Relaxed structures from a DFT study of a free-standing (110) film of 6 cation layers cut from monoclinic (P21/c) Hf0.5Zr0.5O2; Hf and Zr in alternate planes, bare

They can include metastable forms, forms that only their symmetry keeps from distorting, and reference structures, such as a clean host or a free molecule. Many lattices were held, and may come from another functional. Learned potentials proposed many of the starting structures, and made any amorphous part.

A film (6 Hf, 24 O and 6 Zr atoms), relaxed in r2SCAN+rVV10:
36
Lattice="5.2694 0 0 -0.8172 7.2492 0 0 0 23.3" pbc="T T F"
O 0.522 1.994 7.027
O 3.294 2.079 6.979
O 2.196 6.349 7.112
Zr 4.618 3.693 7.34
O -0.489 5.788 7.323
Hf 4.523 0.357 7.494
O 1.018 4.006 8.463
Zr 1.974 2.184 8.59
Hf 1.143 6.034 8.734
O 3.641 3.561 9.001
O 0.703 0.459 9.066
O 3.349 0.53 9.18
O 2.342 5.576 10.505
O -0.304 5.507 10.575
O 1.995 2.615 10.686
Zr 4.582 0.023 10.863
Hf 3.69 3.864 11.05
O 4.63 2.069 11.219
O 1.028 0.299 12.067
Zr 1.117 5.729 12.237
Hf 1.048 2.328 12.436
O 2.841 6.985 12.627
O -0.154 4.07 12.707
O 2.472 3.994 12.776
O 2.277 1.795 14.112
O 4.93 1.871 14.225
O 1.193 6.042 14.295
Zr 3.669 3.56 14.552
Hf 3.645 0.164 14.704
O 3.804 5.607 14.809
Zr 1.107 1.985 15.834
Hf 0.181 5.917 15.93
O 0.075 3.853 15.988
O 2.664 3.201 16.2
O 2.336 0.236 16.321
O 5.089 0.337 16.265
